Relaxed structures from a DFT study of an N vacancy near the interface of Si3N4 on Si(111)

They can include metastable forms and reference structures, such as a clean host or a free molecule. Learned potentials proposed many of the starting structures, and made any amorphous part.

A periodic cell (H50N165Si344, charge +1), relaxed in HSE06:
559
Lattice="11.5491 13.3358 0 -11.5491 13.3358 0 -0.9832 0.6514 26.3475" pbc="T T T"
Si 1.597 3.37 0.485
Si -4.116 6.503 0.462
Si -0.416 6.683 0.518
Si 1.614 16.717 0.494
Si -4.101 19.837 0.453
Si -0.396 20.014 0.466
Si 3.618 6.895 0.638
Si 1.773 10.083 0.636
Si 3.614 20.252 0.563
Si -5.864 10.2 0.711
Si 5.702 10.197 0.722
Si -0.322 13.634 0.715
Si 11.222 13.64 0.73
Si -6.26 16.929 0.704
Si 5.281 16.926 0.701
Si 1.785 23.513 0.651
Si -8.056 13.514 0.771
Si 3.484 13.505 0.761
Si -2.23 10.23 0.931
Si -2.22 23.562 0.927
Si -2.206 3.376 0.986
Si -2.195 16.713 0.994
Si -4.061 13.518 1.145
Si 1.633 5.665 1.202
Si 7.487 13.509 1.15
Si 1.65 19.015 1.186
Si -0.248 8.98 1.31
Si -0.224 22.327 1.261
Si -4.074 8.846 1.392
Si 7.488 8.841 1.395
Si 1.575 12.344 1.44
Si -7.863 9.094 1.452
Si 3.699 9.088 1.482
Si -9.972 12.391 1.491
Si -6.079 12.398 1.548
Si 5.463 12.396 1.546
Si -6.074 19.079 1.546
Si 5.445 19.088 1.527
Si -2.233 5.646 1.607
Si -8.061 15.716 1.553
Si 3.488 15.705 1.564
Si -4.276 15.808 1.613
Si 7.263 15.804 1.603
Si -2.209 18.992 1.594
Si -0.23 2.401 1.714
Si -0.215 15.732 1.712
Si -2.116 12.418 1.794
Si 9.434 12.413 1.8
Si 1.678 5.682 3.687
Si -0.227 9.007 3.746
Si 1.675 19.022 3.668
Si -0.218 22.345 3.716
Si -4.101 8.977 3.795
Si 3.644 9.046 3.838
Si 7.457 8.975 3.797
Si 1.631 12.372 3.829
Si 3.639 22.386 3.813
Si -2.197 5.704 3.943
Si -9.915 12.392 3.863
Si -6.062 12.406 3.889
Si 5.487 12.404 3.887
Si -7.987 15.722 3.905
Si 3.56 15.718 3.909
Si -4.155 15.751 3.948
Si 7.392 15.752 3.941
Si -2.188 19.044 3.932
Si -6.027 19.075 3.907
Si 5.514 19.079 3.89
Si -0.239 2.378 4.025
Si -0.238 15.71 4.021
Si -2.122 12.387 4.075
Si 9.431 12.386 4.08
Si 1.698 7.899 4.547
Si 1.698 21.236 4.536
Si 3.576 4.611 4.641
Si -2.154 7.942 4.63
Si -4.123 11.244 4.599
Si 7.428 11.244 4.599
Si -7.973 11.268 4.612
Si 3.573 11.27 4.611
Si 3.571 17.949 4.633
Si -2.14 21.281 4.623
Si -0.229 4.623 4.66
Si 5.537 7.949 4.687
Si -6.023 7.951 4.678
Si -0.213 11.209 4.686
Si -9.871 14.59 4.741
Si -6.058 14.621 4.707
Si -2.21 14.635 4.749
Si 1.676 14.574 4.726
Si 5.49 14.62 4.706
Si 9.336 14.636 4.747
Si -4.117 17.955 4.722
Si -0.223 17.958 4.652
Si 7.418 17.955 4.719
Si -0.21 24.54 4.685
Si 1.695 7.904 6.94
Si 1.695 21.241 6.931
Si -0.254 4.605 7.026
Si -2.172 7.936 6.992
Si -6.034 7.952 7.031
Si 5.52 7.952 7.038
Si -7.958 11.273 6.956
Si -4.137 11.275 6.973
Si -0.233 11.269 7.025
Si 3.589 11.273 6.956
Si 7.414 11.275 6.973
Si -7.959 17.932 7.028
Si -0.253 17.94 7.019
Si 3.589 17.932 7.02
Si -2.166 21.274 6.987
Si -0.232 24.603 7.024
Si -4.108 4.612 7.061
Si -9.869 14.606 7.088
Si -6.038 14.622 7.058
Si -2.21 14.616 7.096
Si 1.679 14.598 7.076
Si 5.513 14.621 7.057
Si 9.34 14.616 7.096
Si -4.103 17.949 7.064
Si 1.69 10.141 7.718
Si -2.196 10.173 7.711
Si -2.194 23.509 7.711
Si 1.692 23.475 7.719
Si -4.113 6.838 7.795
Si -0.234 6.823 7.763
Si 3.608 6.806 7.805
Si -6.05 10.184 7.799
Si 5.5 10.185 7.798
Si -11.808 13.51 7.84
Si -7.938 13.468 7.8
Si -0.26 13.511 7.841
Si 3.611 13.468 7.797
Si 1.658 16.838 7.845
Si 3.606 20.141 7.802
Si -4.106 20.174 7.796
Si -0.231 20.158 7.759
Si -2.188 3.495 7.867
Si 1.658 3.507 7.854
Si -4.141 13.486 7.864
Si 7.409 13.486 7.864
Si -6.014 16.844 7.865
Si -2.184 16.83 7.868
Si 5.531 16.844 7.863
Si -2.2 10.178 10.034
Si 1.687 10.177 10.041
Si -2.198 23.514 10.033
Si 1.688 23.512 10.041
Si -4.134 6.827 10.143
Si -0.234 6.814 10.11
Si -7.92 13.463 10.133
Si 3.629 13.463 10.131
Si -0.232 20.15 10.107
Si -4.132 20.162 10.144
Si -2.203 3.474 10.245
Si 1.646 3.516 10.231
Si 3.626 6.782 10.173
Si -6.055 10.186 10.163
Si 5.495 10.188 10.162
Si -11.804 13.55 10.211
Si -0.255 13.55 10.211
Si -2.202 16.809 10.245
Si 1.646 16.849 10.224
Si 5.567 16.844 10.25
Si 3.625 20.117 10.172
Si -4.15 13.481 10.258
Si 7.4 13.482 10.259
Si -5.981 16.844 10.251
Si -0.254 9.075 10.713
Si -0.253 22.41 10.713
Si 3.559 9.023 10.833
Si -4.104 9.064 10.836
Si -7.937 15.695 10.837
Si 3.612 15.694 10.835
Si -4.102 22.401 10.834
Si 3.558 22.357 10.836
Si -2.193 5.735 10.872
Si -9.856 12.393 10.876
Si -2.176 12.366 10.88
Si 1.693 12.394 10.874
Si 9.374 12.366 10.882
Si -2.191 19.071 10.871
Si 1.684 5.753 11.012
Si 1.683 19.086 11.01
Si -0.277 2.439 11.122
Si -6.076 12.361 11.111
Si 5.473 12.362 11.11
Si -0.275 15.775 11.122
Si -5.999 19.059 11.109
Si 5.55 19.058 11.11
Si -4.102 15.681 11.164
Si 7.446 15.682 11.165
Si -0.287 9.083 13.001
Si -0.287 22.418 13.001
Si 3.469 9.05 13.146
Si -7.944 15.696 13.135
Si 3.607 15.696 13.133
Si 3.469 22.383 13.149
Si -2.197 5.802 13.191
Si -4.157 9.083 13.154
Si -2.174 12.346 13.202
Si 9.376 12.346 13.204
Si -9.883 12.455 13.212
Si 1.665 12.458 13.21
Si -2.197 19.138 13.191
Si -4.154 22.42 13.151
Si 1.772 5.807 13.401
Si 1.771 19.142 13.4
Si -6.154 12.323 13.548
Si 5.397 12.326 13.548
Si -0.298 2.57 13.559
Si -4.081 15.642 13.641
Si 7.469 15.642 13.643
Si -0.297 15.906 13.56
Si -5.956 19.075 13.555
Si 5.598 19.075 13.556
Si -2.19 8.045 13.872
Si -0.204 11.258 13.883
Si -2.189 21.38 13.874
Si -0.204 24.593 13.887
Si -6.119 8.097 13.998
Si 5.432 8.098 13.99
Si -4.104 11.251 14.012
Si 7.445 11.251 14.012
Si -9.879 14.706 14.032
Si 1.672 14.708 14.032
Si 1.523 8.067 14.069
Si -7.905 17.823 14.095
Si 3.648 17.824 14.089
Si 1.522 21.402 14.071
Si -0.255 5.035 14.203
Si -8.164 11.124 14.169
Si 3.385 11.128 14.163
Si -0.256 18.371 14.205
Si -3.911 4.652 14.343
Si -2.018 14.401 14.293
Si 9.533 14.401 14.295
Si -6.228 14.554 14.338
Si 5.325 14.558 14.341
Si -3.917 17.991 14.337
H -3.921 11.057 15.482
H 7.627 11.057 15.482
N -1.876 8.218 15.591
N -6.167 8.711 15.617
N 5.39 8.723 15.607
N 0.143 11.228 15.623
N -1.879 21.555 15.593
N 0.142 24.562 15.625
N -9.585 14.792 15.739
N 1.971 14.792 15.738
N -8.014 17.224 15.701
N 3.548 17.224 15.693
N -0.545 5.872 15.816
N 1.031 8.436 15.791
N -8.553 10.459 15.81
N 2.995 10.461 15.806
H -4.446 15.482 15.801
H 7.129 15.478 15.813
N -0.552 19.211 15.816
N 1.029 21.772 15.791
N -1.709 13.582 15.854
N 9.844 13.59 15.858
N -3.444 4.793 16.036
H -2.179 9.114 15.958
N -3.462 18.139 16.032
H -2.181 22.452 15.959
N -6.762 14.576 16.068
N 4.793 14.581 16.071
H -5.405 8.383 16.204
H 6.16 8.407 16.189
Si -0.427 7.615 16.302
Si 1.324 10.111 16.31
Si -8.199 15.583 16.31
Si 3.355 15.589 16.31
Si -0.429 20.954 16.306
Si 1.324 23.447 16.316
H -10.012 14.126 16.385
H 1.537 14.134 16.387
Si -1.825 5.01 16.644
Si -7.25 9.58 16.623
Si 4.303 9.587 16.61
Si -1.839 18.35 16.637
H -0.279 3.187 16.683
Si -0.59 12.4 16.656
H -0.297 16.532 16.671
Si -0.586 25.737 16.66
N -4.385 15.583 16.812
N 7.181 15.578 16.824
N -1.245 3.403 16.89
N -1.27 16.735 16.857
Si -2.786 13.368 17.198
Si 8.768 13.381 17.203
N -4.506 13.016 17.271
N 7.049 13.022 17.274
Si -4.442 17.277 17.264
Si 7.125 17.272 17.273
Si -7.519 17.727 17.291
Si 4.046 17.733 17.282
Si -5.601 14.491 17.376
Si 5.952 14.495 17.379
H 3.236 7.638 17.497
H -3.37 7.901 17.528
N -5.915 17.95 17.52
N 5.651 17.94 17.517
H 3.236 20.968 17.508
H -3.366 21.242 17.539
H -8.033 12.431 17.575
H 3.492 12.466 17.596
H 1.989 5.394 17.712
N -6.329 10.575 17.678
N 5.221 10.584 17.666
N -1.881 11.913 17.666
N -10.899 13.059 17.727
N 0.641 13.056 17.732
H 2.02 18.776 17.669
N -1.88 25.259 17.672
N 3.673 8.511 17.775
N 3.661 21.848 17.788
N -8.28 16.206 17.896
N 3.269 16.219 17.892
N -0.707 8.158 18.038
N 0.99 10.402 18.016
Si -4.935 11.508 18.035
Si 6.619 11.515 18.033
N 2.957 18.871 18.04
N -0.706 21.5 18.04
N 0.993 23.742 18.018
N 2.928 5.512 18.072
N -1.981 5.826 18.153
H -11.249 13.883 18.206
H 0.292 13.884 18.208
N -1.988 19.16 18.151
Si -1.885 2.724 18.312
Si -1.902 16.055 18.285
Si -2.281 7.45 18.385
N -2.158 14.379 18.433
N 9.399 14.386 18.445
Si -2.271 20.787 18.388
N -3.696 10.366 18.529
N 7.853 10.373 18.532
N -8.329 12.162 18.506
N 3.203 12.162 18.52
N -3.37 16.953 18.641
N -3.355 3.623 18.659
Si -9.994 11.939 18.704
Si 1.537 11.935 18.711
H -1.492 5.394 18.928
H -1.498 18.722 18.923
Si 0.087 9.338 19.024
N -6.409 14.768 19.018
N 5.132 14.772 19.017
Si 0.088 22.682 19.034
Si -2.305 11.218 19.137
Si -2.303 24.564 19.142
H 0.161 3.517 19.208
Si -7.096 11.161 19.174
Si 4.454 11.171 19.154
H 0.142 16.867 19.156
Si -7.116 8.391 19.297
Si 4.458 8.384 19.274
N -5.425 8.125 19.375
N -0.592 16.23 19.431
N -5.406 21.454 19.373
N -0.589 2.897 19.479
N -5.658 12.064 19.482
N 5.884 12.073 19.475
H -4.212 14.416 19.54
H 7.33 14.428 19.545
Si -7.773 15.888 19.455
Si 3.772 15.902 19.452
Si -4.207 9.261 19.674
Si 3.089 18.92 19.749
Si -4.19 22.596 19.675
Si 3.111 5.557 19.775
Si -2.853 14.006 19.941
Si 8.687 14.014 19.944
H -9.893 15.053 19.925
H 1.638 15.122 19.916
N -3.078 7.787 19.985
N -1.2 10.149 20.003
N -3.064 21.123 19.993
N -1.205 23.499 20.006
N 3.718 7.132 20.125
Si -3.736 4.198 20.188
N 4.134 9.822 20.237
Si -5.958 13.58 20.168
Si 5.57 13.583 20.167
Si -3.746 17.514 20.175
N 3.709 20.471 20.151
N -4.929 5.425 20.296
N 1.202 8.993 20.332
N -7.43 9.822 20.261
N -2.945 12.329 20.318
N 8.592 12.339 20.322
N -7.461 17.489 20.287
N 4.076 17.504 20.278
N -4.926 18.756 20.3
N -10.04 11.972 20.439
N 1.181 22.341 20.35
Si -4.722 7.026 20.471
N 1.477 11.952 20.453
N -9.102 15.33 20.499
N 2.45 15.319 20.493
N 1.535 19.444 20.536
Si -4.701 20.355 20.473
N 1.576 6.096 20.631
Si 2.215 7.69 20.778
H -2.477 7.89 20.806
Si 2.202 21.029 20.828
H -2.455 21.226 20.81
N -2.235 4.568 20.948
N -2.254 17.86 20.934
Si -1.193 3.164 21.038
Si -1.168 16.493 21.004
N -4.342 9.941 21.214
N 7.209 9.941 21.212
N -2.37 15.151 21.156
N 9.158 15.164 21.16
N -4.763 16.576 21.233
N 6.794 16.594 21.241
Si -6.02 17.752 21.233
Si 5.52 17.76 21.226
N 4.364 12.931 21.262
N -7.168 12.955 21.263
Si 1.347 10.469 21.368
Si 1.358 23.828 21.366
Si -8.775 12.515 21.612
Si 2.752 12.511 21.612
N -4.967 13.989 21.563
N 6.545 14.007 21.564
Si 7.75 11.55 21.712
Si -3.799 11.552 21.711
N 0.369 3.915 21.843
Si -1.355 10.061 21.772
N 0.34 17.25 21.787
Si -1.334 23.436 21.783
Si 0.672 18.911 21.903
Si 0.731 5.559 21.995
Si -7.793 9.656 22.024
Si 3.812 9.705 21.977
Si -3.929 15.297 21.97
Si 7.599 15.3 21.974
N -5.024 7.359 22.145
N -5.01 20.696 22.145
Si -9.477 15.301 22.21
Si 2.079 15.304 22.203
N 2.777 8.268 22.331
N -8.814 10.943 22.333
N 2.727 10.924 22.325
N 2.719 21.604 22.376
Si -2.087 5.075 22.541
Si -4.962 8.983 22.535
N 0.152 10.27 22.523
Si -2.105 18.374 22.523
N -0.83 19.544 22.524
Si -4.931 22.317 22.54
N 0.148 23.773 22.517
N -0.756 6.213 22.624
N -2.411 11.155 22.596
Si -6.05 13.142 22.566
Si 5.481 13.137 22.566
N -2.424 24.502 22.603
N -1.986 8.668 22.737
N -9.103 13.688 22.762
N 2.423 13.679 22.76
N -1.938 22.033 22.758
N -6.339 18.335 22.874
N 5.217 18.319 22.882
N 5.085 9.568 23.043
N -5.005 11.897 23.005
N 6.539 11.901 23.001
N -6.48 9.567 23.051
H 2.607 18.819 23.118
N -10.973 15.192 23.185
N 0.608 15.262 23.187
N 3.342 16.026 23.25
N -3.45 5.563 23.333
N -8.242 16.047 23.271
N -3.472 18.854 23.323
N 1.688 19.222 23.285
N -1.638 3.577 23.359
N 1.809 5.882 23.381
Si -5.069 6.121 23.395
N -1.592 16.948 23.4
Si -5.066 19.451 23.39
Si 0.038 3.434 23.477
Si 0.105 16.864 23.489
Si 2.439 7.391 23.689
Si -1.042 7.541 23.703
N 7.797 15.222 23.672
N -3.739 15.251 23.669
Si -1.062 20.811 23.654
Si -2.674 9.912 23.777
Si 1.972 20.881 23.773
Si -2.638 23.258 23.79
N -6.579 13.917 24.002
N 4.953 13.889 24.015
Si -8.241 14.423 24.024
Si 3.293 14.411 24.024
Si -7.168 17.217 23.99
Si 4.407 17.184 24.004
N -4.284 9.533 24.072
Si -5.613 10.663 24.061
Si 5.959 10.664 24.064
N 0.426 21.545 24.135
N -4.261 22.874 24.076
H 1.703 5.285 24.203
Si 0.096 9.706 24.161
Si 0.19 23.28 24.174
Si -2.447 2.659 24.583
Si 6.346 14.841 24.566
Si -5.194 14.877 24.557
Si -2.42 16.008 24.584
N -1.424 10.092 24.916
H 2.027 10.812 24.917
Si -10.954 15.02 24.898
Si 0.59 15.051 24.894
N -5.977 16.323 24.872
N 5.598 16.302 24.887
N -1.377 23.498 24.91
Si -3.171 5.724 25.02
H -9.523 11.187 24.963
Si -3.18 19.036 25.007
H 3.894 21.332 24.965
N 0.632 3.501 25.123
H 3.641 8.568 25.121
N -1.857 20.208 25.134
N -4.793 6.461 25.162
N -1.83 6.897 25.171
N 3.01 7.772 25.208
H 4.877 12.213 25.197
H -6.597 12.258 25.226
N 0.636 16.824 25.161
H -5.309 16.999 25.237
H 6.283 16.971 25.229
N -4.803 19.785 25.154
N 2.964 20.983 25.169
N 1.126 10.501 25.256
H -1.392 11.019 25.321
N -1.195 14.807 25.343
H 3.404 18.914 25.317
H -7.826 19.068 25.332
N 1.131 24.164 25.266
H -1.414 24.424 25.316
N -1.192 1.479 25.353
N 5.049 11.222 25.374
N -6.486 11.255 25.378
N -9.382 14.328 25.381
N 2.158 14.323 25.375
N 3.892 18.03 25.391
N -7.666 18.075 25.396
N -2.99 4.044 25.584
H -3.88 13.345 25.597
H 7.659 13.306 25.609
N -3 17.371 25.594
H -3.386 11.26 25.837
H 8.145 11.264 25.837
N -4.481 14.114 25.861
N 7.07 14.086 25.867
